Relaxed structures: R-3m SrSn2As2(0001) on Immm Nb3B4(101)

8 cells of SrSn2As2(0001) on 5 of Nb3B4(101), with [5-4-10] along [1-5-1]; the film is strained by −1.6% and −2.5% in the plane and +2.4% along its normal. The learned potential PET-MAD placed the film on the substrate, for up to three pairs of terminations. DFT then relaxed up to 6 Å on each side of the interface, with the rest of the substrate held and the rest of the film rigid, and the same atoms of each slab alone.

The interface (32 As, 80 B, 60 Nb, 32 Sn and 16 Sr atoms), relaxed in r2SCAN+rVV10:
220
Lattice="-8.2455 -7.2079 0 8.2455 -7.2079 0 0 0 43.2" pbc="T T F"
B -6.595 -6.083 7.12
B -3.297 -6.083 7.12
B 0.001 -6.083 7.12
B 3.3 -6.083 7.12
B 6.598 -6.083 7.12
Nb -0.003 -11.629 7.45
Nb -4.951 -4.422 7.45
Nb -1.653 -4.422 7.45
Nb 1.646 -4.422 7.45
Nb 4.944 -4.422 7.45
B -4.949 -9.909 7.883
B -1.651 -9.909 7.883
B 1.647 -9.909 7.883
B 4.946 -9.909 7.883
B -0.002 -2.701 7.883
Nb -4.948 -7.329 8.181
Nb -1.65 -7.329 8.181
Nb 1.649 -7.329 8.181
Nb 4.947 -7.329 8.181
Nb -0.001 -0.121 8.181
B -1.651 -12.856 8.766
B 1.648 -12.856 8.766
B -3.3 -5.648 8.766
B -0.002 -5.648 8.766
B 3.297 -5.648 8.766
B -1.65 -11.115 9.151
B 1.648 -11.115 9.151
B -3.299 -3.907 9.151
B -0.001 -3.907 9.151
B 3.298 -3.907 9.151
Nb -3.298 -9.438 9.45
Nb 0 -9.438 9.45
Nb 3.298 -9.438 9.45
Nb -1.649 -2.231 9.45
Nb 1.649 -2.231 9.45
B -6.596 -6.977 9.99
B -3.298 -6.977 9.99
B 0 -6.977 9.99
B 3.298 -6.977 9.99
B 6.597 -6.977 9.99
Nb 0 -12.373 10.43
Nb -4.948 -5.166 10.43
Nb -1.649 -5.166 10.43
Nb 1.649 -5.166 10.43
Nb 4.947 -5.166 10.43
B -1.65 -10.532 10.861
B 1.648 -10.532 10.861
B -3.3 -3.325 10.861
B -0.001 -3.325 10.861
B 3.297 -3.325 10.861
Nb -4.947 -8.019 11.38
Nb -1.649 -8.019 11.38
Nb 1.649 -8.019 11.38
Nb 4.947 -8.019 11.38
Nb 0 -0.811 11.38
B -6.597 -6.378 11.76
B -3.299 -6.378 11.76
B -0.001 -6.378 11.76
B 3.297 -6.378 11.76
B 6.595 -6.378 11.76
B -1.649 -11.822 12.164
B 1.649 -11.822 12.164
B -3.299 -4.614 12.164
B 0 -4.614 12.164
B 3.298 -4.614 12.164
Nb -3.298 -10.164 12.524
Nb 0 -10.164 12.524
Nb 3.298 -10.164 12.524
Nb -1.649 -2.956 12.524
Nb 1.649 -2.956 12.524
B -6.596 -7.658 13.083
B -3.298 -7.658 13.083
B 0 -7.658 13.083
B 3.298 -7.658 13.083
B 6.596 -7.658 13.083
Nb -0.003 -13.041 13.488
Nb -4.949 -5.832 13.485
Nb -1.649 -5.83 13.492
Nb 1.65 -5.832 13.486
Nb 4.949 -5.833 13.488
B -1.649 -11.234 13.9
B 1.651 -11.229 13.902
B -3.297 -4.026 13.916
B -0.002 -4.026 13.916
B 3.296 -4.021 13.902
Nb 4.945 -8.74 14.442
Nb 0.001 -1.532 14.442
Nb -4.946 -8.732 14.462
Nb -1.649 -8.726 14.464
Nb 1.647 -8.731 14.462
B -6.597 -7.071 14.798
B -3.298 -7.066 14.815
B -0.001 -7.066 14.816
B 3.297 -7.071 14.798
B 6.596 -7.077 14.798
B -1.649 -12.51 15.211
B 1.644 -12.504 15.205
B -3.303 -5.299 15.23
B 0.004 -5.299 15.23
B 3.302 -5.296 15.206
Nb -3.293 -10.83 15.615
Nb -0.006 -10.83 15.614
Nb 3.3 -10.838 15.637
Nb -1.649 -3.644 15.646
Nb 1.646 -3.631 15.638
B -6.611 -8.378 16.129
B 3.312 -8.378 16.131
B 6.596 -8.397 16.11
B -3.306 -8.374 16.161
B 0.006 -8.374 16.161
Nb -0.019 -13.774 16.522
Nb 4.966 -6.565 16.52
Nb -4.965 -6.528 16.502
Nb -1.65 -6.524 16.524
Nb 1.666 -6.528 16.504
B -1.649 -11.919 16.941
B 1.628 -11.9 16.952
B -3.315 -4.707 17.034
B 0.015 -4.707 17.035
B 3.319 -4.692 16.954
Nb 4.955 -9.424 17.549
Nb -0.008 -2.217 17.547
Nb -4.964 -9.372 17.606
Nb -1.65 -9.395 17.569
Nb 1.663 -9.372 17.606
B 6.596 -7.784 17.763
B -6.644 -7.716 17.753
B -3.308 -7.716 17.807
B 0.008 -7.715 17.807
B 3.345 -7.715 17.755
B 6.596 -6.112 18.143
B -6.692 -6.018 18.13
B 3.393 -6.018 18.132
B -3.333 -6.044 18.242
B 0.032 -6.044 18.243
Nb -0.092 -11.688 18.636
Nb 5.04 -4.481 18.637
Nb -5.06 -4.518 18.706
Nb 1.759 -4.518 18.708
Nb -1.65 -4.527 18.759
Sn -5.322 -7.164 19.745
Sn -1.65 -7.327 19.77
Sn 2.025 -7.164 19.75
Sn 6.572 -6.703 20.345
Sn -4.222 -9.881 20.432
Sn 0.915 -9.876 20.432
Sn 4.7 -10.041 20.481
Sn 0.236 -2.834 20.48
As -1.649 -11.369 21.058
As 2.69 -11.491 21.552
As 4.413 -7.715 21.581
As -1.656 -4.292 21.627
As 2.244 -4.28 21.557
As 0.501 -0.498 21.563
As -3.628 -7.805 21.924
As 0.315 -7.803 21.926
Sr 0.421 -12.572 23.498
Sr 4.509 -5.363 23.501
Sr -5.812 -9.037 23.642
Sr 2.489 -9.042 23.649
Sr -1.659 -1.799 23.583
Sr -1.658 -9.108 23.718
Sr -3.694 -5.432 23.706
Sr 0.379 -5.431 23.707
As -3.72 -10.242 25.634
As 0.402 -10.242 25.634
As 4.525 -10.242 25.634
As -5.782 -6.638 25.634
As -1.659 -6.638 25.634
As 2.464 -6.638 25.634
As 6.587 -6.638 25.634
As 0.403 -3.034 25.634
Sn -1.658 -11.443 27.028
Sn 2.465 -11.443 27.028
Sn -3.72 -7.839 27.028
Sn 0.403 -7.839 27.028
Sn 4.526 -7.839 27.028
Sn -1.658 -4.235 27.028
Sn 2.465 -4.235 27.028
Sn 0.403 -0.631 27.028
Sn 0.403 -12.649 29.332
Sn -5.781 -9.045 29.332
Sn -1.659 -9.045 29.332
Sn 2.464 -9.045 29.332
Sn -3.72 -5.441 29.332
Sn 0.403 -5.441 29.332
Sn 4.525 -5.441 29.332
Sn -1.659 -1.837 29.332
As -3.721 -10.247 30.725
As 0.402 -10.247 30.725
As 4.525 -10.247 30.725
As -5.782 -6.643 30.725
As -1.659 -6.643 30.725
As 2.464 -6.643 30.725
As 6.586 -6.643 30.725
As 0.402 -3.039 30.725
Sr -1.661 -11.451 32.74
Sr 2.462 -11.451 32.74
Sr -3.722 -7.847 32.74
Sr 0.401 -7.847 32.74
Sr 4.524 -7.847 32.74
Sr -1.661 -4.243 32.74
Sr 2.462 -4.243 32.74
Sr 0.401 -0.639 32.74
As 0.402 -12.657 34.705
As -5.782 -9.053 34.705
As -1.659 -9.053 34.705
As 2.464 -9.053 34.705
As -3.72 -5.449 34.705
As 0.402 -5.449 34.705
As 4.525 -5.449 34.705
As -1.659 -1.845 34.705
Sn -3.72 -10.26 36.127
Sn 0.402 -10.26 36.127
Sn 4.525 -10.26 36.127
Sn -5.782 -6.656 36.127
Sn -1.659 -6.656 36.127
Sn 2.464 -6.656 36.127
Sn 6.586 -6.656 36.127
Sn 0.402 -3.052 36.127

The strained slab of R-3m SrSn2As2(0001) alone (32 As, 32 Sn and 16 Sr atoms), relaxed in r2SCAN+rVV10:
80
Lattice="-8.2455 -7.2079 0 8.2455 -7.2079 0 0 0 30.24" pbc="T T F"
Sn -3.73 -10.207 7.148
Sn 0.392 -10.208 7.148
Sn 4.515 -10.207 7.148
Sn -5.792 -6.604 7.148
Sn -1.669 -6.604 7.148
Sn 2.454 -6.604 7.148
Sn 6.577 -6.604 7.148
Sn 0.392 -3 7.148
As -1.669 -11.412 8.577
As 2.453 -11.412 8.577
As -3.731 -7.808 8.577
As 0.392 -7.808 8.577
As 4.515 -7.808 8.577
As -1.669 -4.204 8.577
As 2.453 -4.204 8.577
As 0.392 -0.6 8.577
Sr 0.391 -12.622 10.582
Sr -5.793 -9.018 10.582
Sr -1.67 -9.018 10.582
Sr 2.453 -9.018 10.582
Sr -3.731 -5.414 10.582
Sr 0.391 -5.414 10.582
Sr 4.514 -5.414 10.582
Sr -1.67 -1.81 10.582
As -3.731 -10.227 12.574
As 0.392 -10.227 12.574
As 4.514 -10.227 12.574
As -5.793 -6.623 12.574
As -1.67 -6.623 12.574
As 2.453 -6.623 12.574
As 6.576 -6.623 12.574
As 0.392 -3.019 12.574
Sn -1.669 -11.427 13.968
Sn 2.454 -11.427 13.968
Sn -3.731 -7.824 13.968
Sn 0.392 -7.824 13.968
Sn 4.515 -7.824 13.968
Sn -1.669 -4.22 13.968
Sn 2.454 -4.22 13.968
Sn 0.392 -0.616 13.968
Sn 0.392 -12.633 16.271
Sn -5.793 -9.03 16.271
Sn -1.67 -9.03 16.271
Sn 2.453 -9.03 16.271
Sn -3.731 -5.426 16.271
Sn 0.392 -5.426 16.271
Sn 4.514 -5.426 16.271
Sn -1.67 -1.822 16.271
As -3.732 -10.232 17.664
As 0.391 -10.232 17.664
As 4.514 -10.232 17.664
As -5.793 -6.628 17.664
As -1.67 -6.628 17.664
As 2.453 -6.628 17.664
As 6.575 -6.628 17.664
As 0.391 -3.024 17.664
Sr -1.672 -11.435 19.68
Sr 2.451 -11.435 19.68
Sr -3.733 -7.832 19.68
Sr 0.39 -7.832 19.68
Sr 4.513 -7.832 19.68
Sr -1.672 -4.228 19.68
Sr 2.451 -4.228 19.68
Sr 0.39 -0.624 19.68
As 0.392 -12.641 21.645
As -5.793 -9.037 21.645
As -1.67 -9.037 21.645
As 2.453 -9.037 21.645
As -3.731 -5.433 21.645
As 0.392 -5.433 21.645
As 4.514 -5.433 21.645
As -1.67 -1.829 21.645
Sn -3.731 -10.244 23.067
Sn 0.391 -10.244 23.067
Sn 4.514 -10.244 23.067
Sn -5.793 -6.64 23.067
Sn -1.67 -6.64 23.067
Sn 2.453 -6.64 23.067
Sn 6.575 -6.64 23.067
Sn 0.391 -3.036 23.067

The interface (32 As, 80 B, 60 Nb, 32 Sn and 16 Sr atoms), relaxed in r2SCAN+rVV10:
220
Lattice="-8.2455 -7.2079 0 8.2455 -7.2079 0 0 0 43.2" pbc="T T F"
B -1.647 -11.025 7.032
B 1.651 -11.025 7.032
B -3.296 -3.818 7.032
B 0.002 -3.818 7.032
B 3.301 -3.818 7.032
Nb -3.297 -9.557 7.256
Nb 0.001 -9.557 7.256
Nb 3.299 -9.557 7.256
Nb -1.648 -2.349 7.256
Nb 1.65 -2.349 7.256
B -6.596 -6.966 7.918
B -3.298 -6.966 7.918
B 0 -6.966 7.918
B 3.298 -6.966 7.918
B 6.597 -6.966 7.918
Nb -0.001 -12.367 8.164
Nb -4.949 -5.16 8.164
Nb -1.65 -5.16 8.164
Nb 1.648 -5.16 8.164
Nb 4.946 -5.16 8.164
B -1.65 -10.507 8.667
B 1.648 -10.507 8.667
B -3.299 -3.299 8.667
B -0.001 -3.299 8.667
B 3.297 -3.299 8.667
Nb -4.948 -8.024 9.124
Nb -1.65 -8.024 9.124
Nb 1.649 -8.024 9.124
Nb 4.947 -8.024 9.124
Nb -0.001 -0.816 9.124
B -6.597 -6.364 9.554
B -3.299 -6.364 9.554
B -0.001 -6.364 9.554
B 3.297 -6.364 9.554
B 6.596 -6.364 9.554
B -1.65 -11.823 9.933
B 1.648 -11.823 9.933
B -3.299 -4.615 9.933
B -0.001 -4.615 9.933
B 3.298 -4.615 9.933
Nb -3.299 -10.159 10.299
Nb -0.001 -10.159 10.299
Nb 3.298 -10.159 10.299
Nb -1.65 -2.951 10.299
Nb 1.649 -2.951 10.299
B -6.597 -7.654 10.878
B -3.299 -7.654 10.878
B 0 -7.654 10.878
B 3.298 -7.654 10.878
B 6.596 -7.654 10.878
Nb 0.001 -13.051 11.272
Nb -4.947 -5.843 11.272
Nb -1.648 -5.843 11.272
Nb 1.65 -5.843 11.272
Nb 4.948 -5.843 11.272
B -1.65 -11.234 11.679
B 1.648 -11.234 11.679
B -3.299 -4.026 11.679
B -0.001 -4.026 11.679
B 3.297 -4.026 11.679
Nb -4.947 -8.722 12.234
Nb -1.649 -8.722 12.234
Nb 1.649 -8.722 12.234
Nb 4.947 -8.722 12.234
Nb 0 -1.514 12.234
B -6.596 -7.062 12.604
B -3.298 -7.062 12.604
B 0 -7.062 12.604
B 3.298 -7.062 12.604
B 6.596 -7.062 12.604
B -1.649 -12.508 12.998
B 1.649 -12.508 12.998
B -3.298 -5.3 12.998
B 0 -5.3 12.998
B 3.298 -5.3 12.998
Nb 3.294 -10.853 13.359
Nb -3.296 -10.845 13.373
Nb -0.003 -10.845 13.373
Nb -1.649 -3.65 13.36
Nb 1.652 -3.645 13.359
B -6.594 -8.34 13.922
B -3.293 -8.346 13.939
B -0.005 -8.346 13.939
B 3.296 -8.34 13.922
B 6.596 -8.339 13.915
Nb -0.003 -13.717 14.333
Nb -4.946 -6.524 14.329
Nb -1.649 -6.531 14.332
Nb 1.648 -6.524 14.329
Nb 4.95 -6.509 14.333
B -1.649 -11.915 14.739
B 1.641 -11.921 14.724
B -3.298 -4.722 14.717
B -0.001 -4.722 14.717
B 3.306 -4.713 14.724
Nb -4.948 -9.405 15.308
Nb -1.649 -9.406 15.328
Nb 1.649 -9.405 15.308
Nb 4.952 -9.402 15.292
Nb -0.005 -2.194 15.292
B -6.601 -7.741 15.669
B -3.297 -7.749 15.699
B -0.001 -7.749 15.699
B 3.302 -7.741 15.669
B 6.596 -7.742 15.663
B -6.598 -5.984 16.06
B -3.303 -6.005 16.077
B 0.005 -6.005 16.077
B 3.3 -5.984 16.06
B 6.596 -5.972 16.054
Nb 3.301 -11.519 16.394
Nb -1.649 -4.334 16.402
Nb 1.646 -4.311 16.395
Nb -3.306 -11.507 16.483
Nb 0.008 -11.508 16.483
B 3.3 -9.1 16.942
B -1.649 -1.88 16.936
B 1.647 -1.892 16.943
B -3.308 -9.114 17.034
B 0.01 -9.114 17.034
Nb -4.996 -7.226 17.418
Nb -1.649 -7.211 17.43
Nb 1.698 -7.226 17.418
Nb 4.975 -7.215 17.365
Nb 8.217 -7.215 17.365
B -1.649 -12.561 17.692
B 1.625 -12.555 17.691
B -3.317 -5.379 17.721
B 0.019 -5.379 17.721
B 3.322 -5.347 17.691
Nb 4.963 -10.066 18.342
Nb -0.017 -2.858 18.343
Nb 1.737 -10.08 18.44
Nb 3.211 -2.872 18.439
Nb -1.649 -10.077 18.483
B 3.32 -8.492 18.55
B 6.596 -8.487 18.549
B -6.619 -8.492 18.551
B -3.312 -8.507 18.613
B 0.014 -8.507 18.613
Sn -5.047 -5.138 19.48
Sn -1.65 -5.131 19.531
Sn 1.749 -5.138 19.479
Sn -1.648 -12.576 20.072
Sn 4.556 -8.539 20.724
Sn 0.397 -1.329 20.724
Sn -3.67 -8.361 20.797
Sn 0.375 -8.361 20.797
As 0.504 -13.237 21.51
As 4.447 -6.031 21.51
As -1.647 -9.872 21.663
As 2.359 -9.835 21.701
As 2.592 -2.627 21.701
As -3.684 -5.971 21.79
As 0.39 -5.971 21.789
As -1.645 -2.508 22.064
Sr -5.796 -7.307 23.642
Sr 2.502 -7.307 23.642
Sr 6.599 -7.208 23.648
Sr -1.647 -7.289 23.719
Sr -3.699 -10.95 23.75
Sr 0.404 -10.949 23.751
Sr -3.75 -3.697 23.78
Sr 0.457 -3.697 23.782
As -1.647 -12.118 25.755
As 2.476 -12.118 25.755
As -3.708 -8.514 25.755
As 0.415 -8.514 25.755
As 4.537 -8.514 25.755
As -1.647 -4.91 25.755
As 2.476 -4.91 25.755
As 0.414 -1.306 25.755
Sn 0.415 -13.319 27.149
Sn -1.646 -9.715 27.149
Sn 2.477 -9.715 27.149
Sn -3.708 -6.111 27.149
Sn 0.415 -6.111 27.149
Sn 4.538 -6.111 27.149
Sn -1.646 -2.507 27.149
Sn 2.477 -2.507 27.149
Sn -3.708 -10.921 29.452
Sn 0.415 -10.921 29.452
Sn -5.769 -7.317 29.452
Sn -1.647 -7.317 29.452
Sn 2.476 -7.317 29.452
Sn 6.599 -7.317 29.452
Sn -3.708 -3.713 29.452
Sn 0.415 -3.713 29.452
As -1.647 -12.123 30.845
As 2.476 -12.123 30.845
As -3.709 -8.519 30.845
As 0.414 -8.519 30.845
As 4.537 -8.519 30.845
As -1.647 -4.915 30.845
As 2.476 -4.915 30.845
As 0.414 -1.311 30.845
Sr 0.413 -13.327 32.861
Sr -1.649 -9.723 32.861
Sr 2.474 -9.723 32.861
Sr -3.71 -6.119 32.861
Sr 0.413 -6.119 32.861
Sr 4.536 -6.119 32.861
Sr -1.649 -2.515 32.861
Sr 2.474 -2.515 32.861
As -3.708 -10.929 34.826
As 0.415 -10.929 34.826
As -5.77 -7.325 34.826
As -1.647 -7.325 34.826
As 2.476 -7.325 34.826
As 6.599 -7.325 34.826
As -3.708 -3.721 34.826
As 0.415 -3.721 34.826
Sn -1.647 -12.136 36.248
Sn 2.476 -12.136 36.248
Sn -3.708 -8.532 36.248
Sn 0.414 -8.532 36.248
Sn 4.537 -8.532 36.248
Sn -1.647 -4.928 36.248
Sn 2.476 -4.928 36.248
Sn 0.414 -1.324 36.248

The interface (32 As, 80 B, 60 Nb, 32 Sn and 16 Sr atoms), relaxed in r2SCAN+rVV10:
220
Lattice="-8.2455 -7.2079 0 8.2455 -7.2079 0 0 0 43.2" pbc="T T F"
Nb 0.002 -14.391 7.082
Nb -4.945 -7.183 7.082
Nb -1.647 -7.183 7.082
Nb 1.651 -7.183 7.082
Nb 4.949 -7.183 7.082
B -1.648 -12.869 7.51
B 1.65 -12.869 7.51
B -3.297 -5.661 7.51
B 0.001 -5.661 7.51
B 3.299 -5.661 7.51
B -1.649 -11.162 7.886
B 1.649 -11.162 7.886
B -3.298 -3.954 7.886
B 0 -3.954 7.886
B 3.299 -3.954 7.886
Nb -3.298 -9.485 8.129
Nb 0.001 -9.485 8.129
Nb 3.299 -9.485 8.129
Nb -1.649 -2.277 8.129
Nb 1.65 -2.277 8.129
B -6.596 -6.964 8.743
B -3.297 -6.964 8.743
B 0.001 -6.964 8.743
B 3.299 -6.964 8.743
B 6.597 -6.964 8.743
Nb 0 -12.335 9.142
Nb -4.947 -5.128 9.142
Nb -1.649 -5.128 9.142
Nb 1.649 -5.128 9.142
Nb 4.948 -5.128 9.142
B -1.649 -10.515 9.546
B 1.649 -10.515 9.546
B -3.298 -3.307 9.546
B 0 -3.307 9.546
B 3.298 -3.307 9.546
Nb -4.947 -8.042 10.056
Nb -1.649 -8.042 10.056
Nb 1.649 -8.042 10.056
Nb 4.947 -8.042 10.056
Nb 0 -0.835 10.056
B -6.597 -6.378 10.484
B -3.299 -6.378 10.484
B -0.001 -6.378 10.484
B 3.298 -6.378 10.484
B 6.596 -6.378 10.484
B -1.649 -11.817 10.879
B 1.649 -11.817 10.879
B -3.298 -4.609 10.879
B 0 -4.609 10.879
B 3.298 -4.609 10.879
Nb -3.298 -10.162 11.233
Nb 0 -10.162 11.233
Nb 3.298 -10.162 11.233
Nb -1.649 -2.954 11.233
Nb 1.649 -2.954 11.233
B -6.596 -7.66 11.791
B -3.298 -7.66 11.791
B 0 -7.66 11.791
B 3.298 -7.66 11.791
B 6.597 -7.66 11.791
Nb 0.001 -13.05 12.201
Nb -4.946 -5.842 12.201
Nb -1.648 -5.842 12.201
Nb 1.65 -5.842 12.201
Nb 4.949 -5.842 12.201
B -1.649 -11.228 12.598
B 1.649 -11.228 12.598
B -3.298 -4.02 12.598
B 0 -4.02 12.598
B 3.298 -4.02 12.598
Nb -4.947 -8.722 13.158
Nb -1.649 -8.722 13.158
Nb 1.649 -8.722 13.158
Nb 4.947 -8.722 13.158
Nb 0 -1.514 13.158
B -6.601 -7.061 13.52
B -3.298 -7.062 13.52
B 0.005 -7.061 13.52
B 3.302 -7.064 13.535
B 6.593 -7.064 13.535
B -1.658 -12.517 13.947
B 1.642 -12.51 13.921
B -3.298 -5.3 13.916
B 0.008 -5.302 13.921
B 3.308 -5.309 13.947
Nb -3.298 -10.863 14.307
Nb -0.011 -10.86 14.299
Nb 3.297 -10.853 14.284
Nb 1.66 -3.652 14.299
Nb -1.648 -3.645 14.284
B -6.595 -8.341 14.829
B -3.298 -8.348 14.836
B -0.002 -8.341 14.829
B 3.297 -8.345 14.857
B 6.597 -8.345 14.858
Nb -4.949 -6.523 15.243
Nb -1.647 -6.522 15.243
Nb -0.012 -13.733 15.263
Nb 1.661 -6.525 15.263
Nb 4.948 -6.531 15.279
B -3.298 -4.7 15.645
B -1.658 -11.921 15.709
B 1.631 -11.915 15.657
B 0.018 -4.707 15.656
B 3.307 -4.713 15.709
Nb -4.944 -9.433 16.24
Nb -1.652 -9.433 16.241
Nb 1.638 -9.426 16.205
Nb 4.947 -9.421 16.222
Nb 0.011 -2.218 16.206
B -6.6 -7.752 16.556
B 0.004 -7.752 16.555
B 3.29 -7.784 16.637
B 6.604 -7.785 16.637
B -3.298 -7.741 16.554
B -6.609 -6.008 16.928
B -3.298 -5.987 16.933
B 0.012 -6.008 16.927
B 3.298 -6.053 17.012
B 6.597 -6.053 17.012
Nb 3.293 -11.519 17.349
Nb -1.644 -4.311 17.348
Nb 0.007 -11.543 17.438
Nb 1.642 -4.335 17.437
Nb 4.947 -4.332 17.494
B -3.298 -8.964 17.844
B -0.048 -8.996 17.823
B 1.697 -1.789 17.824
B 3.26 -9.078 17.917
B -1.612 -1.871 17.918
Nb -4.94 -7.144 18.212
Nb -1.657 -7.144 18.211
Nb 1.591 -7.263 18.312
Nb 0.059 -0.056 18.313
Nb 4.946 -7.317 18.36
B -1.657 -12.703 18.602
B 1.658 -12.688 18.562
B -3.299 -5.465 18.592
B -0.009 -5.481 18.562
B 3.305 -5.495 18.603
Sn -3.299 -2.926 19.45
Sn 1.433 -10.014 19.452
Sn 0.214 -2.808 19.452
Sn -3.305 -9.931 20.053
Sn -1.239 -12.958 20.779
Sn -5.285 -6.065 20.755
Sn -1.321 -6.066 20.756
Sn 2.876 -5.752 20.779
As 4.942 -7.261 21.499
As -7.543 -7.325 21.589
As 0.936 -7.324 21.596
As 2.963 -10.813 21.668
As -1.181 -10.536 21.688
As -1.324 -3.605 21.667
As 2.816 -3.329 21.686
As -3.304 -7.501 21.979
Sr 0.8 -11.998 23.631
Sr 0.836 -4.79 23.632
Sr 4.941 -4.722 23.629
Sr 2.932 -8.441 23.679
Sr -3.304 -4.867 23.712
Sr -1.293 -1.233 23.678
Sr -5.458 -8.399 23.833
Sr -1.151 -8.399 23.834
As -1.243 -13.227 25.731
As -3.304 -9.623 25.731
As 0.819 -9.623 25.731
As 4.942 -9.623 25.731
As -5.365 -6.019 25.731
As -1.243 -6.019 25.731
As 2.88 -6.019 25.731
As 0.819 -2.416 25.731
Sn -1.242 -10.824 27.125
Sn 2.881 -10.824 27.125
Sn -7.426 -7.22 27.125
Sn -3.303 -7.22 27.125
Sn 0.819 -7.22 27.125
Sn 4.942 -7.22 27.125
Sn -1.242 -3.616 27.125
Sn 2.881 -3.616 27.125
Sn 0.819 -12.03 29.428
Sn -5.365 -8.426 29.428
Sn -1.243 -8.426 29.428
Sn 2.88 -8.426 29.428
Sn -3.304 -4.822 29.428
Sn 0.819 -4.822 29.428
Sn 4.941 -4.822 29.428
Sn -1.243 -1.218 29.428
As -1.243 -13.232 30.821
As -3.304 -9.628 30.821
As 0.818 -9.628 30.821
As 4.941 -9.628 30.821
As -5.366 -6.024 30.821
As -1.243 -6.024 30.821
As 2.88 -6.024 30.821
As 0.818 -2.421 30.821
Sr -1.244 -10.832 32.837
Sr 2.878 -10.832 32.837
Sr -7.429 -7.228 32.837
Sr -3.306 -7.228 32.837
Sr 0.817 -7.228 32.837
Sr 4.94 -7.228 32.837
Sr -1.244 -3.624 32.837
Sr 2.878 -3.624 32.837
As 0.819 -12.038 34.802
As -5.365 -8.434 34.802
As -1.243 -8.434 34.802
As 2.88 -8.434 34.802
As -3.304 -4.83 34.802
As 0.819 -4.83 34.802
As 4.941 -4.83 34.802
As -1.243 -1.226 34.802
Sn -1.243 -13.245 36.224
Sn -3.304 -9.641 36.224
Sn 0.818 -9.641 36.224
Sn 4.941 -9.641 36.224
Sn -5.366 -6.037 36.224
Sn -1.243 -6.037 36.224
Sn 2.88 -6.037 36.224
Sn 0.818 -2.433 36.224
